Relaxed structures from a DFT study of the reaction H* + H* → H2(g) (recombinative desorption) at two top atoms that surface each other across a trough (Si-H and Ge-H) on H-covered Si(110)

They can include metastable forms and reference structures, such as a clean host or a free molecule. Learned potentials proposed many of the starting structures, and made any amorphous part.

A slab (GeH24Si59), relaxed in r2SCAN+rVV10 with the first 24 atoms held:
84
Lattice="11.5311 0 0 0 10.8716 0 0 0 25" pbc="T T F"
H 0 0.499 6
H 3.844 0.499 6
H 7.687 0.499 6
H 1.922 3.578 6
H 5.766 3.578 6
H 9.609 3.578 6
H 0 5.934 6
H 3.844 5.934 6
H 7.687 5.934 6
H 1.922 9.014 6
H 5.766 9.014 6
H 9.609 9.014 6
Si 0 1.359 7.217
Si 3.844 1.359 7.217
Si 7.687 1.359 7.217
Si 1.922 2.718 7.217
Si 5.766 2.718 7.217
Si 9.609 2.718 7.217
Si 0 6.795 7.217
Si 3.844 6.795 7.217
Si 7.687 6.795 7.217
Si 1.922 8.154 7.217
Si 5.766 8.154 7.217
Si 9.609 8.154 7.217
Si 1.922 4.078 9.13
Si 5.765 4.078 9.129
Si 9.609 4.08 9.128
Si 0 5.436 9.13
Si 3.843 5.436 9.13
Si 7.686 5.436 9.13
Si 1.922 9.513 9.131
Si 5.765 9.513 9.131
Si 9.609 9.513 9.129
Si -0.001 10.87 9.129
Si 3.843 10.87 9.13
Si 7.687 10.87 9.129
Si 3.843 1.358 11.049
Si 7.689 1.361 11.045
Si 11.528 1.361 11.045
Si 1.92 2.716 11.046
Si 5.766 2.716 11.046
Si 9.609 2.721 11.046
Si -0.001 6.796 11.048
Si 7.687 6.795 11.048
Si 9.609 8.154 11.048
Si 3.843 6.794 11.051
Si 1.921 8.153 11.051
Si 5.765 8.153 11.051
Si 3.843 0 12.97
Si 7.689 0.004 12.965
Si 11.528 0.004 12.964
Si 1.919 4.073 12.966
Si 5.767 4.073 12.966
Si 9.608 4.079 12.967
Si 0 5.437 12.968
Si 3.843 5.423 12.961
Si 7.686 5.437 12.968
Si 1.918 9.517 12.968
Si 5.768 9.517 12.968
Si 9.608 9.514 12.966
Si 3.843 1.368 14.88
Si 7.688 1.368 14.877
Si 11.528 1.368 14.877
Si 1.92 2.708 14.879
Si 5.765 2.709 14.878
Si 9.608 2.712 14.878
Ge 3.843 6.809 14.905
Si 7.692 6.804 14.879
Si 11.524 6.804 14.879
Si 9.608 8.148 14.877
Si 1.892 8.167 14.887
Si 5.793 8.167 14.888
H 3.844 0.493 16.092
H 7.69 0.492 16.089
H 11.526 0.492 16.089
H 1.919 3.584 16.09
H 5.766 3.585 16.09
H 9.608 3.586 16.091
H 7.691 5.932 16.094
H 11.526 5.933 16.094
H 1.883 9.044 16.097
H 5.803 9.044 16.098
H 9.608 9.021 16.091
H 3.842 5.909 16.151

A slab (GeH22Si59), relaxed in r2SCAN+rVV10 with the first 24 atoms held:
82
Lattice="11.5311 0 0 0 10.8716 0 0 0 25" pbc="T T F"
H 0 0.499 6
H 3.844 0.499 6
H 7.687 0.499 6
H 1.922 3.578 6
H 5.766 3.578 6
H 9.609 3.578 6
H 0 5.934 6
H 3.844 5.934 6
H 7.687 5.934 6
H 1.922 9.014 6
H 5.766 9.014 6
H 9.609 9.014 6
Si 0 1.359 7.217
Si 3.844 1.359 7.217
Si 7.687 1.359 7.217
Si 1.922 2.718 7.217
Si 5.766 2.718 7.217
Si 9.609 2.718 7.217
Si 0 6.795 7.217
Si 3.844 6.795 7.217
Si 7.687 6.795 7.217
Si 1.922 8.154 7.217
Si 5.766 8.154 7.217
Si 9.609 8.154 7.217
Si 1.922 4.076 9.13
Si 5.763 4.086 9.119
Si 9.611 4.077 9.131
Si 0 5.437 9.133
Si 3.841 5.437 9.125
Si 7.69 5.437 9.131
Si 1.919 9.513 9.134
Si 5.765 9.511 9.137
Si 9.611 9.513 9.13
Si 0 10.87 9.128
Si 3.843 10.868 9.131
Si 7.688 10.868 9.129
Si 7.694 1.358 11.05
Si 1.917 2.712 11.046
Si 5.769 2.703 11.023
Si 9.617 2.714 11.049
Si 3.835 6.793 11.042
Si 7.688 6.802 11.047
Si 0.003 1.347 11.052
Si 3.84 1.355 11.055
Si -0.001 6.796 11.055
Si 1.922 8.156 11.055
Si 5.759 8.152 11.06
Si 9.608 8.16 11.051
Si 5.755 4.135 12.908
Si 1.928 4.074 12.956
Si 9.614 4.078 12.963
Si 0.006 5.44 12.977
Si 3.83 5.451 12.966
Si 7.705 5.452 12.968
Si 1.924 9.475 13.008
Si 5.764 9.491 13.002
Si 9.614 9.512 12.981
Si 3.843 10.849 12.966
Si 0.012 10.857 12.975
Si 7.677 10.864 12.966
Si 5.734 2.645 14.667
Si 3.811 1.375 14.887
Si 7.681 1.392 14.887
Si 11.523 1.36 14.879
Si 1.897 2.726 14.878
Si 9.613 2.721 14.88
Si 0.021 6.804 14.891
Si 7.7 6.807 14.885
Si 1.987 8.078 14.916
Si 5.748 8.096 14.906
Si 9.626 8.138 14.886
Ge 3.886 6.605 15.054
H 3.901 0.521 16.107
H 7.605 0.532 16.105
H 11.525 0.498 16.1
H 1.912 3.589 16.097
H 9.617 3.588 16.097
H 7.715 5.902 16.076
H 11.511 5.908 16.089
H 1.939 8.988 16.104
H 5.783 8.993 16.103
H 9.62 9.022 16.093

A slab (GeH22Si59), relaxed in r2SCAN+rVV10 with the first 24 atoms held:
82
Lattice="11.5311 0 0 0 10.8716 0 0 0 25" pbc="T T F"
H 0 0.499 6
H 3.844 0.499 6
H 7.687 0.499 6
H 1.922 3.578 6
H 5.766 3.578 6
H 9.609 3.578 6
H 0 5.934 6
H 3.844 5.934 6
H 7.687 5.934 6
H 1.922 9.014 6
H 5.766 9.014 6
H 9.609 9.014 6
Si 0 1.359 7.217
Si 3.844 1.359 7.217
Si 7.687 1.359 7.217
Si 1.922 2.718 7.217
Si 5.766 2.718 7.217
Si 9.609 2.718 7.217
Si 0 6.795 7.217
Si 3.844 6.795 7.217
Si 7.687 6.795 7.217
Si 1.922 8.154 7.217
Si 5.766 8.154 7.217
Si 9.609 8.154 7.217
Si 3.844 0 9.134
Si 7.688 -0.001 9.132
Si 1.923 4.077 9.13
Si 5.765 4.079 9.125
Si 9.609 4.08 9.128
Si 0.001 5.434 9.129
Si 3.844 5.435 9.125
Si 7.686 5.437 9.13
Si 1.922 9.513 9.133
Si 5.765 9.512 9.135
Si 9.609 9.513 9.129
Si 0 10.87 9.129
Si 7.69 1.364 11.048
Si 11.529 1.36 11.044
Si 1.921 2.714 11.046
Si 5.768 2.717 11.041
Si 9.61 2.723 11.047
Si 3.843 6.793 11.045
Si 7.687 6.797 11.049
Si 11.53 6.793 11.048
Si 9.609 8.154 11.047
Si 3.845 1.357 11.058
Si 1.921 8.15 11.053
Si 5.764 8.154 11.06
Si 7.693 0.01 12.97
Si 11.528 0.004 12.964
Si 1.917 4.069 12.965
Si 5.769 4.081 12.961
Si 9.609 4.079 12.969
Si 0.001 5.437 12.969
Si 3.842 5.415 12.954
Si 7.689 5.441 12.969
Si 1.916 9.51 12.972
Si 5.771 9.521 12.979
Si 9.61 9.514 12.966
Si 3.84 10.868 12.981
Si 5.76 2.694 14.829
Si 3.84 1.379 14.893
Si 7.685 1.382 14.89
Si 11.527 1.367 14.878
Si 1.915 2.714 14.883
Si 9.611 2.717 14.883
Ge 3.852 6.809 14.874
Si 7.7 6.801 14.884
Si 11.525 6.8 14.883
Si 9.612 8.149 14.878
Si 1.898 8.154 14.899
Si 5.799 8.159 14.901
H 3.857 0.509 16.108
H 7.674 0.505 16.099
H 11.524 0.49 16.088
H 1.91 3.597 16.089
H 9.622 3.594 16.092
H 7.702 5.923 16.095
H 11.516 5.925 16.095
H 1.898 9.036 16.105
H 5.794 9.033 16.112
H 9.613 9.023 16.091
